Relaxed structures: GaAs0.8125P0.1875/GaAs on GaAs0.125P0.875(001)

Each layer is strained to the substrate's lattice, and an alloy is one quasirandom cell.

Bulk GaAs0.8125P0.1875, strained in its (001) plane (GaAs0.8125P0.1875), relaxed in r2SCAN+rVV10:
{"group": "Pmm2", "cell": {"a": 7.724, "b": 7.724, "c": 11.481}, "sites": [["As", "1a", 0, 0, 0.4374], ["As", "1a", 0, 0, 0.9376], ["As", "1b", 0, 0.5, 0.4375], ["As", "1b", 0, 0.5, 0.9374], ["As", "1c", 0.5, 0, 0.4376], ["As", "4i", 0.2529, 0.2508, 0.6885], ["As", "4i", 0.2533, 0.2513, 0.1865], ["Ga", "2e", 0.2512, 0, 0.3112], ["Ga", "2e", 0.2567, 0, 0.8149], ["Ga", "2f", 0.2558, 0.5, 0.8155], ["Ga", "2f", 0.2565, 0.5, 0.3149], ["Ga", "2g", 0, 0.2501, 0.5645], ["Ga", "2g", 0, 0.251, 0.0638], ["Ga", "2h", 0.5, 0.2501, 0.0559], ["Ga", "2h", 0.5, 0.2556, 0.5595], ["P", "1c", 0.5, 0, 0.9375], ["P", "1d", 0.5, 0.5, 0.4376], ["P", "1d", 0.5, 0.5, 0.9373]]}

A superlattice of the two layers (44 As, 48 Ga and 4 P atoms), relaxed in r2SCAN:
96
Lattice="7.7244 0 0 0 7.7244 0 0 0 34.6557" pbc="T T T"
Ga 3.862 -0.001 0.701
Ga 0 3.876 0.72
Ga 3.862 3.863 0.701
Ga 0 7.711 0.72
As 1.938 3.874 2.162
As 5.786 3.874 2.162
As 1.938 7.712 2.162
As 5.786 7.712 2.162
Ga 1.928 1.931 3.591
Ga 5.796 1.931 3.591
Ga 1.971 5.793 3.637
Ga 5.754 5.793 3.637
As 0 1.931 5.05
As 3.862 1.931 5.029
P 3.862 5.793 5.032
As 0 5.793 5.052
Ga 3.862 3.905 6.431
Ga 3.862 7.682 6.431
Ga 0 0 6.504
Ga 0 3.863 6.504
As 1.957 3.868 7.919
As 5.768 3.868 7.919
As 1.957 7.719 7.919
As 5.768 7.719 7.919
Ga 1.984 1.931 9.367
Ga 5.741 1.931 9.367
Ga 1.977 5.793 9.375
Ga 5.747 5.793 9.375
As 0 1.931 10.775
P 3.862 1.931 10.773
As 0 5.793 10.772
P 3.862 5.793 10.772
Ga 3.862 0 12.13
Ga 3.862 3.863 12.13
Ga 0 3.87 12.224
Ga 0 7.716 12.224
As 1.96 3.873 13.629
As 5.765 3.873 13.629
As 1.96 7.714 13.629
As 5.765 7.714 13.629
Ga 1.945 1.931 15.06
Ga 5.779 1.931 15.06
Ga 1.99 5.793 15.103
Ga 5.734 5.793 15.103
As 0 1.931 16.496
As 3.862 1.931 16.521
As 0 5.793 16.493
P 3.862 5.793 16.522
Ga 0 3.865 17.947
Ga 3.862 3.905 17.924
Ga 0 7.721 17.947
Ga 3.862 7.681 17.924
As 1.937 3.871 19.388
As 5.787 3.871 19.388
As 1.937 7.716 19.388
As 5.787 7.716 19.388
Ga 1.94 1.931 20.832
Ga 5.784 1.931 20.832
Ga 1.93 5.793 20.849
Ga 5.795 5.793 20.849
As 0 1.931 22.28
As 3.862 1.931 22.295
As 0 5.793 22.3
As 3.862 5.793 22.298
Ga 0 0.005 23.744
Ga 3.862 0.001 23.748
Ga 0 3.858 23.744
Ga 3.862 3.861 23.748
As 1.93 0.001 25.198
As 5.794 0.001 25.198
As 1.93 3.861 25.198
As 5.794 3.861 25.198
Ga 1.931 1.931 26.651
Ga 5.793 1.931 26.651
Ga 1.931 5.793 26.65
Ga 5.794 5.793 26.65
As 0 1.931 28.102
As 3.862 1.931 28.104
As 0 5.793 28.103
As 3.862 5.793 28.105
Ga 0 0 29.555
Ga 3.862 0.002 29.558
Ga 0 3.862 29.555
Ga 3.862 3.861 29.558
As 1.929 0.002 31.009
As 5.796 0.002 31.009
As 1.929 3.86 31.009
As 5.796 3.86 31.009
Ga 1.922 1.931 32.466
Ga 5.802 1.931 32.466
Ga 1.928 5.793 32.457
Ga 5.796 5.793 32.457
As 0 1.931 33.933
As 3.862 1.931 33.907
As 0 5.793 33.908
As 3.862 5.793 33.904
